Relaxed structures from a DFT study of an adatom of Br on free-standing monolayer 2H-MoS2

They can include metastable forms and reference structures, such as a clean host or a free molecule. Learned potentials proposed many of the starting structures, and made any amorphous part.

A slab (BrMo36S72, charge +2, net moment 1 μB), relaxed in r2SCAN+rVV10:
109
Lattice="19.0338 0 0 -9.5169 16.4837 0 0 0 19" pbc="T T F"
S -0.005 1.836 6.912
S 3.177 1.836 6.912
S 6.344 1.83 6.91
S 9.516 1.832 6.902
S 12.69 1.832 6.902
S 15.862 1.83 6.91
S -1.588 4.578 6.906
S 1.586 4.572 6.911
S 4.76 4.578 6.906
S 7.932 4.577 6.902
S 11.103 4.578 6.901
S 14.275 4.577 6.902
S -3.174 7.324 6.903
S -0.001 7.322 6.905
S 3.173 7.322 6.905
S 6.346 7.324 6.903
S 9.518 7.325 6.902
S 12.688 7.325 6.902
S -4.759 10.071 6.906
S -1.589 10.073 6.905
S 1.586 10.073 6.905
S 4.762 10.073 6.905
S 7.932 10.071 6.906
S 11.103 10.074 6.91
S -6.343 12.813 6.912
S -3.177 12.823 6.911
S -0.002 12.822 6.905
S 3.174 12.822 6.905
S 6.349 12.823 6.911
S 9.515 12.813 6.912
S -4.751 15.569 6.912
S -1.585 15.569 6.906
S 1.586 15.569 6.903
S 4.758 15.569 6.906
S 7.924 15.569 6.912
S -7.931 15.567 6.955
Mo 3.212 0.022 8.482
Mo 6.353 -0.002 8.467
Mo 9.519 0.002 8.458
Mo 12.687 0.002 8.458
Mo 15.853 -0.002 8.468
Mo 18.994 0.022 8.482
Mo 1.586 2.745 8.47
Mo 7.934 2.748 8.459
Mo 11.103 2.748 8.456
Mo 14.272 2.748 8.459
Mo -1.59 2.754 8.468
Mo 4.762 2.754 8.467
Mo -0.002 5.493 8.461
Mo 3.175 5.493 8.461
Mo 6.348 5.494 8.458
Mo 9.518 5.493 8.456
Mo 12.688 5.493 8.456
Mo 15.858 5.494 8.458
Mo -1.588 8.24 8.458
Mo 1.586 8.239 8.457
Mo 4.76 8.24 8.458
Mo 7.932 8.238 8.458
Mo 11.103 8.238 8.459
Mo 14.274 8.238 8.458
Mo -6.34 10.981 8.468
Mo -3.174 10.987 8.461
Mo -0.001 10.989 8.457
Mo 3.174 10.989 8.457
Mo 6.347 10.987 8.461
Mo 9.512 10.981 8.468
Mo -4.76 13.737 8.47
Mo -1.586 13.738 8.461
Mo 1.586 13.738 8.458
Mo 4.758 13.738 8.461
Mo 7.932 13.737 8.47
Mo 11.103 13.69 8.482
S -7.931 15.567 9.922
S 6.354 1.836 10.02
S 9.52 1.833 10.012
S 12.686 1.833 10.012
S 15.852 1.836 10.02
S -0.013 1.853 10.03
S 3.185 1.853 10.03
S -1.592 4.587 10.018
S 1.586 4.582 10.019
S 4.764 4.587 10.018
S 7.934 4.579 10.012
S 11.103 4.578 10.01
S 14.272 4.579 10.012
S -3.174 7.324 10.012
S -0.001 7.326 10.012
S 3.173 7.326 10.012
S 6.346 7.324 10.012
S 9.517 7.322 10.012
S 12.689 7.322 10.012
S -4.753 10.063 10.018
S -1.586 10.072 10.012
S 1.586 10.073 10.009
S 4.758 10.072 10.012
S 7.926 10.063 10.018
S 11.103 10.062 10.02
S -6.331 12.798 10.03
S -3.169 12.818 10.018
S 0.001 12.82 10.012
S 3.171 12.82 10.012
S 6.341 12.818 10.019
S 9.504 12.797 10.03
S -4.732 15.567 10.03
S -1.575 15.567 10.018
S 1.586 15.569 10.012
S 4.748 15.567 10.018
S 7.905 15.567 10.03
Br -7.932 15.568 12.099

A slab (BrMo36S72, charge +1), relaxed in r2SCAN+rVV10:
109
Lattice="19.0338 0 0 -9.5169 16.4837 0 0 0 19" pbc="T T F"
S 0 1.831 6.947
S 3.182 1.832 6.91
S 6.348 1.832 6.903
S 9.517 1.832 6.898
S 12.686 1.832 6.903
S 15.853 1.833 6.91
S -1.592 4.586 6.91
S 1.592 4.586 6.91
S 4.76 4.579 6.907
S 7.931 4.58 6.898
S 11.103 4.58 6.898
S 14.275 4.579 6.907
S -3.174 7.328 6.903
S 0 7.324 6.907
S 3.175 7.328 6.903
S 6.346 7.325 6.898
S 9.517 7.326 6.896
S 12.688 7.326 6.898
S -4.759 10.073 6.899
S -1.586 10.072 6.9
S 1.587 10.072 6.9
S 4.76 10.073 6.899
S 7.932 10.072 6.898
S 11.102 10.072 6.898
S -6.343 12.817 6.904
S -3.173 12.82 6.9
S 0 12.821 6.899
S 3.174 12.821 6.9
S 6.344 12.817 6.904
S 9.517 12.819 6.908
S -7.927 15.558 6.911
S -4.76 15.569 6.908
S -1.586 15.568 6.9
S 1.587 15.568 6.9
S 4.761 15.569 6.908
S 7.927 15.559 6.911
Mo 3.174 -0.001 8.469
Mo 6.348 0.001 8.459
Mo 9.517 0.001 8.455
Mo 12.687 0.001 8.459
Mo 15.861 -0.001 8.468
Mo 4.77 2.746 8.465
Mo 7.934 2.749 8.456
Mo 11.1 2.749 8.456
Mo 14.265 2.746 8.465
Mo 1.625 2.769 8.478
Mo 17.409 2.77 8.479
Mo -3.176 5.504 8.465
Mo 0 5.495 8.467
Mo 3.177 5.504 8.465
Mo 6.349 5.496 8.457
Mo 9.517 5.495 8.453
Mo 12.685 5.497 8.457
Mo -1.588 8.244 8.459
Mo 1.589 8.244 8.459
Mo 4.762 8.243 8.456
Mo 7.932 8.241 8.454
Mo 11.102 8.241 8.454
Mo 14.272 8.243 8.456
Mo -3.173 10.988 8.456
Mo 0 10.989 8.455
Mo 3.173 10.988 8.456
Mo 6.345 10.985 8.457
Mo 9.517 10.984 8.458
Mo 12.689 10.985 8.456
Mo -7.924 13.727 8.466
Mo -4.758 13.733 8.46
Mo -1.586 13.736 8.455
Mo 1.587 13.736 8.455
Mo 4.758 13.733 8.46
Mo 7.925 13.727 8.466
Mo 9.517 16.439 8.479
S 0.001 1.831 9.91
S 3.201 1.831 10.026
S 6.359 1.831 10.016
S 9.517 1.832 10.012
S 12.676 1.831 10.017
S 15.834 1.831 10.026
S -1.599 4.604 10.026
S 1.6 4.603 10.026
S 4.77 4.585 10.018
S 7.935 4.581 10.012
S 11.099 4.581 10.012
S 14.265 4.585 10.018
S -3.178 7.338 10.016
S 0 7.334 10.018
S 3.179 7.338 10.017
S 6.349 7.328 10.012
S 9.517 7.326 10.01
S 12.685 7.328 10.012
S -4.759 10.073 10.012
S -1.586 10.076 10.013
S 1.587 10.076 10.013
S 4.759 10.073 10.012
S 7.931 10.068 10.013
S 11.103 10.068 10.013
S -6.337 12.809 10.017
S -3.169 12.819 10.013
S 0 12.82 10.011
S 3.17 12.819 10.013
S 6.337 12.809 10.017
S 9.517 12.807 10.019
S -7.916 15.544 10.027
S 7.916 15.544 10.027
S -4.751 15.564 10.018
S -1.583 15.566 10.013
S 1.584 15.566 10.013
S 4.752 15.564 10.018
Br 0.003 1.831 12.104

A slab (BrMo36S72, charge +1, net moment 2 μB), relaxed in r2SCAN+rVV10:
109
Lattice="19.0338 0 0 -9.5169 16.4837 0 0 0 19" pbc="T T F"
S 0.001 1.831 6.687
S 3.177 1.831 6.69
S 6.346 1.831 6.698
S 9.518 1.831 6.7
S 12.689 1.831 6.697
S 15.858 1.831 6.69
S -1.587 4.583 6.69
S 1.589 4.582 6.69
S 4.759 4.579 6.697
S 7.931 4.578 6.699
S 11.104 4.578 6.699
S 14.276 4.579 6.697
S -3.172 7.327 6.697
S 0.001 7.326 6.698
S 3.173 7.327 6.698
S 6.345 7.326 6.699
S 9.518 7.326 6.7
S 12.69 7.326 6.699
S -4.758 10.073 6.7
S -1.585 10.073 6.701
S 1.587 10.073 6.701
S 4.759 10.073 6.7
S 7.931 10.073 6.699
S 11.104 10.073 6.699
S -6.343 12.82 6.697
S -3.172 12.82 6.701
S 0.001 12.82 6.702
S 3.173 12.82 6.701
S 6.344 12.82 6.697
S 9.518 12.82 6.697
S -7.927 15.564 6.69
S -4.758 15.568 6.698
S -1.586 15.568 6.701
S 1.587 15.568 6.701
S 4.759 15.568 6.698
S 7.929 15.564 6.69
Mo 3.17 0.001 8.249
Mo 15.865 0.001 8.248
Mo 14.275 2.747 8.25
Mo 1.594 2.751 8.242
Mo 17.441 2.751 8.241
Mo -3.172 5.495 8.25
Mo 0.001 5.491 8.248
Mo -7.929 13.736 8.25
Mo 7.931 13.736 8.25
Mo 9.518 16.475 8.241
Mo 6.344 0 8.253
Mo 9.518 0 8.254
Mo 12.691 0 8.253
Mo 4.76 2.746 8.25
Mo 7.931 2.747 8.253
Mo 11.104 2.747 8.253
Mo 3.173 5.495 8.25
Mo 6.345 5.494 8.252
Mo 9.518 5.494 8.253
Mo 12.69 5.494 8.252
Mo -4.757 8.241 8.253
Mo -1.586 8.24 8.253
Mo 1.587 8.24 8.253
Mo 4.759 8.241 8.253
Mo 7.931 8.242 8.253
Mo 11.104 8.242 8.253
Mo -6.344 10.989 8.253
Mo -3.172 10.989 8.254
Mo 0.001 10.988 8.255
Mo 3.173 10.989 8.254
Mo 6.345 10.989 8.253
Mo 9.518 10.989 8.252
Mo -4.759 13.737 8.253
Mo -1.586 13.736 8.255
Mo 1.587 13.736 8.255
Mo 4.76 13.737 8.253
S 0 1.831 9.756
S 3.173 1.832 9.805
S 6.344 1.832 9.807
S 9.518 1.832 9.807
S 12.691 1.832 9.806
S 15.862 1.832 9.805
S -1.587 4.578 9.805
S 1.588 4.578 9.805
S 4.758 4.578 9.805
S 7.931 4.578 9.806
S 11.104 4.579 9.806
S 14.277 4.578 9.805
S -3.171 7.324 9.806
S 0.001 7.321 9.805
S 3.173 7.324 9.807
S 6.345 7.325 9.806
S 9.518 7.326 9.806
S 12.69 7.325 9.806
S -4.758 10.073 9.807
S -1.586 10.071 9.807
S 1.587 10.071 9.807
S 4.76 10.073 9.807
S 7.932 10.074 9.806
S 11.103 10.074 9.806
S -6.345 12.822 9.807
S -3.173 12.821 9.807
S 0.001 12.82 9.808
S 3.175 12.821 9.807
S 6.346 12.822 9.807
S 9.518 12.822 9.805
S -7.931 15.567 9.805
S -4.762 15.57 9.805
S -1.587 15.569 9.807
S 1.588 15.569 9.807
S 4.763 15.57 9.805
S 7.932 15.567 9.805
Br -0.014 1.834 12.313

A slab (BrMo36S72, net moment 1 μB), relaxed in r2SCAN+rVV10:
109
Lattice="19.0338 0 0 -9.5169 16.4837 0 0 0 19" pbc="T T F"
S -0.001 1.836 6.674
S 3.174 1.836 6.674
S 6.345 1.832 6.678
S 9.517 1.832 6.679
S 12.689 1.832 6.679
S 15.861 1.832 6.678
S -1.587 4.581 6.678
S 1.586 4.58 6.679
S 4.759 4.581 6.678
S 7.931 4.579 6.678
S 11.103 4.579 6.679
S 14.275 4.58 6.678
S -3.172 7.327 6.679
S 0 7.327 6.679
S 3.172 7.327 6.679
S 6.344 7.326 6.679
S 9.517 7.326 6.678
S 12.689 7.326 6.678
S -4.757 10.073 6.678
S -1.586 10.074 6.68
S 1.586 10.074 6.68
S 4.758 10.074 6.679
S 7.929 10.072 6.678
S 11.103 10.073 6.678
S -6.342 12.818 6.674
S -3.172 12.821 6.679
S 0 12.821 6.68
S 3.172 12.821 6.68
S 6.344 12.821 6.679
S 9.514 12.818 6.674
S -7.931 15.568 6.671
S -4.755 15.567 6.674
S -1.584 15.567 6.679
S 1.586 15.568 6.679
S 4.757 15.568 6.679
S 7.926 15.568 6.674
Mo 3.18 0.005 8.228
Mo 6.346 -0.001 8.233
Mo 9.517 0 8.235
Mo 12.689 0.001 8.235
Mo 15.859 0 8.234
Mo 19.025 0.005 8.228
Mo -1.586 2.75 8.233
Mo 1.586 2.747 8.233
Mo 4.758 2.75 8.233
Mo 7.931 2.747 8.234
Mo 11.103 2.748 8.235
Mo 14.275 2.748 8.234
Mo -3.173 5.496 8.234
Mo 0 5.495 8.235
Mo 3.173 5.495 8.235
Mo 6.345 5.495 8.234
Mo 9.517 5.495 8.234
Mo 12.689 5.495 8.234
Mo -4.759 8.242 8.234
Mo -1.586 8.243 8.235
Mo 1.586 8.242 8.235
Mo 4.758 8.242 8.235
Mo 7.93 8.241 8.234
Mo 11.103 8.242 8.234
Mo -6.343 10.989 8.233
Mo -3.173 10.989 8.235
Mo 0 10.99 8.236
Mo 3.172 10.99 8.236
Mo 6.344 10.989 8.235
Mo 9.515 10.988 8.233
Mo -4.76 13.737 8.233
Mo -1.586 13.737 8.235
Mo 1.586 13.737 8.236
Mo 4.758 13.737 8.235
Mo 7.931 13.737 8.233
Mo 11.103 13.728 8.229
S -7.93 15.568 9.738
S -0.002 1.835 9.79
S 3.174 1.834 9.79
S 6.344 1.832 9.79
S 9.517 1.832 9.791
S 12.689 1.832 9.79
S 15.861 1.832 9.789
S -1.587 4.58 9.79
S 1.586 4.578 9.79
S 4.759 4.58 9.79
S 7.931 4.579 9.79
S 11.103 4.579 9.79
S 14.275 4.579 9.79
S -3.173 7.327 9.791
S 0 7.326 9.791
S 3.172 7.326 9.791
S 6.345 7.326 9.791
S 9.517 7.326 9.79
S 12.689 7.326 9.79
S -4.759 10.073 9.791
S -1.587 10.074 9.792
S 1.586 10.074 9.792
S 4.758 10.074 9.791
S 7.93 10.072 9.79
S 11.103 10.073 9.79
S -6.344 12.819 9.79
S -3.174 12.822 9.791
S 0 12.821 9.792
S 3.172 12.821 9.792
S 6.345 12.821 9.79
S 9.516 12.818 9.79
S -4.756 15.569 9.79
S -1.586 15.568 9.791
S 1.586 15.569 9.791
S 4.758 15.568 9.791
S 7.927 15.569 9.79
Br -7.895 15.568 12.329

A slab (BrMo36S72, charge +1), relaxed in HSE06:
109
Lattice="18.902 0 0 -9.451 16.3696 0 0 0 19" pbc="T T F"
S 3.159 1.821 6.926
S 6.304 1.82 6.916
S 9.451 1.819 6.911
S 12.598 1.819 6.916
S 15.744 1.821 6.926
S 4.727 4.548 6.92
S 7.877 4.548 6.91
S 11.026 4.548 6.911
S 14.176 4.547 6.92
S -1.581 4.553 6.926
S 1.582 4.553 6.926
S -3.152 7.278 6.916
S 0 7.272 6.921
S 3.153 7.278 6.916
S 6.302 7.275 6.91
S 9.451 7.275 6.909
S 12.6 7.275 6.911
S -4.726 10.003 6.911
S -1.575 10.003 6.912
S 1.576 10.003 6.912
S 4.726 10.003 6.911
S 7.877 10.003 6.91
S 11.026 10.002 6.911
S -6.299 12.729 6.916
S -3.151 12.732 6.912
S 0 12.732 6.911
S 3.152 12.732 6.912
S 6.3 12.729 6.916
S 9.451 12.73 6.92
S -7.874 15.452 6.926
S -4.728 15.462 6.921
S -1.576 15.461 6.912
S 1.576 15.461 6.912
S 4.728 15.461 6.921
S 7.874 15.452 6.926
S 0 1.819 6.974
Mo 3.151 0 8.475
Mo 6.304 0.001 8.464
Mo 9.451 0 8.46
Mo 12.599 0.001 8.464
Mo 15.751 -0.001 8.474
Mo 4.737 2.727 8.471
Mo 7.879 2.73 8.46
Mo 11.023 2.73 8.46
Mo 14.166 2.727 8.471
Mo 1.616 2.751 8.489
Mo 17.287 2.751 8.489
Mo -3.155 5.467 8.471
Mo 0 5.457 8.475
Mo 3.155 5.467 8.471
Mo 6.305 5.459 8.462
Mo 9.451 5.458 8.458
Mo 12.598 5.459 8.462
Mo -1.577 8.187 8.464
Mo 1.578 8.187 8.464
Mo 4.729 8.186 8.46
Mo 7.877 8.184 8.458
Mo 11.026 8.184 8.458
Mo 14.173 8.186 8.46
Mo -3.15 10.913 8.46
Mo 0 10.913 8.46
Mo 3.151 10.913 8.46
Mo 6.301 10.909 8.46
Mo 9.451 10.908 8.462
Mo 12.601 10.909 8.46
Mo -7.869 13.632 8.471
Mo -4.725 13.638 8.464
Mo -1.575 13.641 8.46
Mo 1.575 13.641 8.46
Mo 4.725 13.638 8.464
Mo 7.87 13.632 8.471
Mo 9.451 16.323 8.489
S 0 1.819 9.923
S 3.183 1.817 10.026
S 6.315 1.818 10.014
S 9.451 1.819 10.009
S 12.587 1.818 10.014
S 15.72 1.817 10.026
S 7.88 4.549 10.009
S 11.022 4.549 10.009
S -1.59 4.575 10.026
S 1.59 4.576 10.026
S 4.738 4.554 10.015
S 14.165 4.554 10.015
S -3.157 7.288 10.014
S 0 7.284 10.015
S 3.157 7.288 10.014
S 6.305 7.278 10.009
S 9.451 7.275 10.006
S 12.598 7.278 10.009
S -4.725 10.003 10.009
S -1.575 10.007 10.009
S 1.576 10.007 10.009
S 4.726 10.003 10.009
S 7.876 9.999 10.009
S 11.027 9.999 10.009
S -6.292 12.72 10.014
S -3.147 12.73 10.009
S 0 12.732 10.007
S 3.148 12.73 10.009
S 6.293 12.719 10.014
S 9.451 12.718 10.015
S -7.858 15.432 10.026
S 7.858 15.433 10.026
S -4.718 15.455 10.015
S -1.572 15.459 10.009
S 1.572 15.459 10.009
S 4.718 15.455 10.015
Br -0.001 1.821 12.091

A slab (BrMo36S72, net moment 1 μB), relaxed in HSE06:
109
Lattice="18.902 0 0 -9.451 16.3696 0 0 0 19" pbc="T T F"
S 0 1.819 6.647
S 3.151 1.819 6.647
S 6.301 1.818 6.646
S 9.451 1.818 6.644
S 12.602 1.819 6.644
S 15.753 1.818 6.646
S -1.574 4.547 6.645
S 1.576 4.546 6.647
S 4.726 4.547 6.645
S 7.876 4.547 6.644
S 11.027 4.547 6.643
S 14.177 4.547 6.644
S -3.15 7.276 6.644
S 0 7.275 6.645
S 3.151 7.275 6.645
S 6.301 7.275 6.644
S 9.451 7.275 6.643
S 12.602 7.275 6.644
S -4.725 10.004 6.645
S -1.575 10.004 6.645
S 1.575 10.003 6.645
S 4.726 10.004 6.645
S 7.876 10.003 6.645
S 11.026 10.004 6.646
S -6.3 12.731 6.647
S -3.151 12.732 6.647
S 0 12.732 6.645
S 3.151 12.732 6.645
S 6.302 12.732 6.647
S 9.451 12.731 6.647
S -4.725 15.46 6.647
S -1.574 15.459 6.645
S 1.576 15.46 6.644
S 4.726 15.46 6.645
S 7.875 15.46 6.647
S -7.875 15.46 6.653
Mo 3.158 0.004 8.198
Mo 6.303 -0.001 8.194
Mo 9.452 0 8.192
Mo 12.601 0 8.192
Mo 15.75 -0.001 8.194
Mo 18.895 0.004 8.198
Mo -1.575 2.73 8.194
Mo 1.576 2.728 8.196
Mo 4.726 2.73 8.194
Mo 7.877 2.728 8.192
Mo 11.027 2.728 8.191
Mo 14.177 2.728 8.192
Mo -3.15 5.457 8.192
Mo 0 5.457 8.193
Mo 3.151 5.457 8.193
Mo 6.302 5.456 8.192
Mo 9.452 5.456 8.191
Mo 12.602 5.456 8.191
Mo -4.725 8.184 8.192
Mo -1.575 8.185 8.192
Mo 1.576 8.185 8.192
Mo 4.726 8.184 8.192
Mo 7.876 8.184 8.192
Mo 11.026 8.184 8.192
Mo -6.299 10.912 8.194
Mo -3.15 10.913 8.193
Mo 0 10.913 8.192
Mo 3.151 10.913 8.192
Mo 6.301 10.912 8.193
Mo 9.45 10.911 8.194
Mo -4.726 13.641 8.196
Mo -1.574 13.641 8.193
Mo 1.576 13.641 8.192
Mo 4.725 13.641 8.193
Mo 7.876 13.641 8.196
Mo 11.026 13.632 8.199
S -0.003 1.825 9.745
S 3.154 1.825 9.745
S 6.303 1.82 9.741
S 9.452 1.819 9.739
S 12.601 1.819 9.739
S 15.75 1.82 9.741
S -1.576 4.549 9.741
S 1.576 4.548 9.742
S 4.727 4.549 9.741
S 7.877 4.547 9.739
S 11.027 4.547 9.738
S 14.176 4.547 9.739
S -3.15 7.275 9.739
S 0 7.276 9.74
S 3.151 7.276 9.74
S 6.301 7.275 9.739
S 9.451 7.274 9.739
S 12.602 7.275 9.739
S -4.724 10.002 9.741
S -1.574 10.003 9.74
S 1.575 10.003 9.74
S 4.725 10.003 9.74
S 7.875 10.001 9.741
S 11.026 10.001 9.741
S -6.297 12.726 9.745
S -3.149 12.731 9.742
S 0.001 12.731 9.74
S 3.15 12.731 9.74
S 6.3 12.731 9.742
S 9.447 12.725 9.745
S -7.875 15.46 9.715
S -4.718 15.46 9.745
S -1.572 15.46 9.741
S 1.576 15.46 9.74
S 4.724 15.46 9.741
S 7.869 15.459 9.745
Br -7.873 15.475 12.357

A slab (BrMo36S72, charge -1), relaxed in r2SCAN+rVV10:
109
Lattice="19.0338 0 0 -9.5169 16.4837 0 0 0 19" pbc="T T F"
S 15.864 1.827 6.649
S -1.581 4.579 6.648
S 4.754 4.578 6.65
S 11.103 4.576 6.65
S 14.277 4.577 6.648
S -3.17 7.327 6.65
S 9.515 7.326 6.649
S 12.69 7.327 6.649
S 7.929 10.075 6.65
S 11.103 10.076 6.649
S 0.009 1.826 6.652
S 3.165 1.826 6.654
S 6.342 1.826 6.652
S 9.516 1.827 6.653
S 12.689 1.828 6.651
S 1.587 4.57 6.658
S 7.928 4.576 6.65
S 0.002 7.324 6.654
S 3.17 7.323 6.654
S 6.342 7.326 6.65
S -4.756 10.076 6.651
S -1.585 10.075 6.654
S 1.586 10.073 6.654
S 4.757 10.074 6.653
S -6.342 12.825 6.651
S -3.173 12.824 6.658
S -0.001 12.821 6.656
S 3.172 12.821 6.655
S 6.346 12.824 6.654
S 9.515 12.825 6.65
S -7.93 15.577 6.653
S -4.765 15.571 6.662
S -1.589 15.567 6.658
S 1.586 15.566 6.655
S 4.762 15.567 6.655
S 7.937 15.571 6.659
Mo 0.008 0.004 8.22
Mo 3.164 0.004 8.223
Mo 6.342 0 8.214
Mo 12.69 -0.001 8.209
Mo 15.865 0 8.21
Mo -1.58 2.744 8.196
Mo 1.586 2.737 8.22
Mo 4.752 2.743 8.199
Mo 7.929 2.745 8.206
Mo 11.103 2.745 8.206
Mo 14.277 2.746 8.203
Mo -3.17 5.494 8.203
Mo 0.001 5.492 8.209
Mo 3.172 5.491 8.21
Mo 6.342 5.494 8.204
Mo 9.516 5.493 8.204
Mo 12.69 5.494 8.203
Mo -4.757 8.243 8.205
Mo -1.585 8.241 8.207
Mo 1.586 8.241 8.209
Mo 4.757 8.241 8.207
Mo 7.929 8.242 8.205
Mo 11.103 8.242 8.203
Mo -6.344 10.991 8.205
Mo -3.172 10.99 8.21
Mo 0.001 10.989 8.21
Mo 3.172 10.989 8.209
Mo 6.344 10.99 8.207
Mo 9.516 10.991 8.204
Mo -7.93 13.743 8.199
Mo -4.761 13.738 8.214
Mo -1.586 13.736 8.214
Mo 1.586 13.735 8.211
Mo 4.758 13.736 8.21
Mo 7.933 13.739 8.211
Mo -0.001 16.482 8.211
S 0.003 1.829 9.783
S 3.168 1.829 9.785
S 6.338 1.833 9.765
S 9.515 1.832 9.764
S 12.692 1.832 9.762
S 15.868 1.834 9.761
S -1.585 4.573 9.761
S 1.586 4.574 9.771
S 4.757 4.573 9.763
S 7.928 4.578 9.76
S 11.103 4.579 9.76
S 14.278 4.578 9.758
S -3.172 7.324 9.761
S 0 7.323 9.764
S 3.172 7.324 9.764
S 6.344 7.324 9.761
S 9.516 7.326 9.759
S 12.689 7.326 9.759
S -4.76 10.074 9.762
S -1.586 10.072 9.765
S 1.587 10.072 9.766
S 4.759 10.073 9.763
S 7.932 10.075 9.761
S 11.103 10.075 9.759
S -6.35 12.824 9.764
S -3.174 12.821 9.768
S 0.001 12.82 9.768
S 3.173 12.82 9.766
S 6.346 12.821 9.765
S 9.521 12.825 9.762
S -7.932 15.571 9.784
S -4.763 15.57 9.775
S -1.588 15.569 9.768
S 1.587 15.568 9.766
S 4.761 15.568 9.765
S 7.935 15.571 9.772
Br 1.592 0.914 12.352

A slab (BrMo36S72, charge -1), relaxed in r2SCAN+rVV10:
109
Lattice="19.0338 0 0 -9.5169 16.4837 0 0 0 19" pbc="T T F"
S 0 1.828 6.59
S 3.169 1.828 6.599
S 6.344 1.829 6.6
S 9.517 1.829 6.602
S 12.691 1.829 6.6
S 15.866 1.829 6.599
S -1.584 4.576 6.599
S 1.585 4.576 6.599
S 4.757 4.578 6.599
S 7.93 4.577 6.601
S 11.104 4.577 6.601
S 14.278 4.578 6.599
S -3.171 7.326 6.601
S 0 7.326 6.6
S 3.171 7.326 6.601
S 6.344 7.326 6.601
S 9.517 7.327 6.601
S 12.691 7.327 6.601
S -4.758 10.075 6.602
S -1.585 10.074 6.602
S 1.586 10.074 6.602
S 4.758 10.075 6.602
S 7.931 10.075 6.6
S 11.104 10.075 6.601
S -6.346 12.823 6.601
S -3.172 12.821 6.603
S 0.001 12.82 6.603
S 3.173 12.821 6.602
S 6.347 12.823 6.601
S 9.518 12.825 6.601
S -7.933 15.568 6.592
S -4.761 15.567 6.601
S -1.586 15.566 6.603
S 1.588 15.566 6.603
S 4.762 15.567 6.601
S 7.934 15.569 6.591
Mo 0 0 8.155
Mo 6.343 -0.002 8.157
Mo 12.692 -0.001 8.156
Mo -1.578 2.742 8.152
Mo 1.579 2.742 8.151
Mo 4.757 2.745 8.153
Mo 7.93 2.745 8.156
Mo 11.105 2.745 8.156
Mo 14.278 2.746 8.153
Mo -3.17 5.493 8.155
Mo 0 5.493 8.154
Mo 3.171 5.493 8.155
Mo 6.343 5.494 8.155
Mo 9.517 5.494 8.156
Mo 12.691 5.494 8.155
Mo -4.757 8.242 8.156
Mo -1.585 8.242 8.157
Mo 1.586 8.242 8.156
Mo 4.757 8.242 8.156
Mo 7.93 8.243 8.156
Mo 11.104 8.243 8.156
Mo -6.345 10.991 8.157
Mo -3.172 10.989 8.158
Mo 0.001 10.989 8.158
Mo 3.172 10.989 8.158
Mo 6.346 10.991 8.156
Mo 9.517 10.991 8.154
Mo -7.931 13.745 8.154
Mo -4.759 13.736 8.157
Mo -1.586 13.735 8.159
Mo 1.587 13.735 8.158
Mo 4.76 13.737 8.157
Mo 7.932 13.746 8.154
Mo -6.353 16.479 8.153
Mo 0.001 16.481 8.158
Mo 6.354 16.479 8.152
S 0 1.818 9.721
S 3.166 1.828 9.712
S 6.341 1.83 9.711
S 9.517 1.83 9.712
S 12.695 1.83 9.711
S 15.869 1.828 9.712
S -1.582 4.573 9.711
S 1.583 4.573 9.711
S 4.756 4.575 9.71
S 7.93 4.578 9.711
S 11.105 4.578 9.711
S 14.279 4.575 9.71
S -3.171 7.324 9.711
S 0 7.323 9.711
S 3.171 7.324 9.711
S 6.344 7.326 9.711
S 9.517 7.327 9.711
S 12.69 7.326 9.711
S -4.759 10.075 9.713
S -1.586 10.072 9.713
S 1.587 10.072 9.713
S 4.76 10.075 9.712
S 7.932 10.077 9.711
S 11.102 10.077 9.711
S -6.347 12.826 9.714
S -3.174 12.821 9.714
S 0.001 12.82 9.714
S 3.175 12.821 9.713
S 6.348 12.826 9.713
S 9.517 12.828 9.714
S -7.943 15.575 9.723
S -4.765 15.567 9.713
S -1.588 15.567 9.713
S 1.589 15.567 9.713
S 4.767 15.568 9.713
S 7.944 15.575 9.723
Br 9.495 16.475 12.41
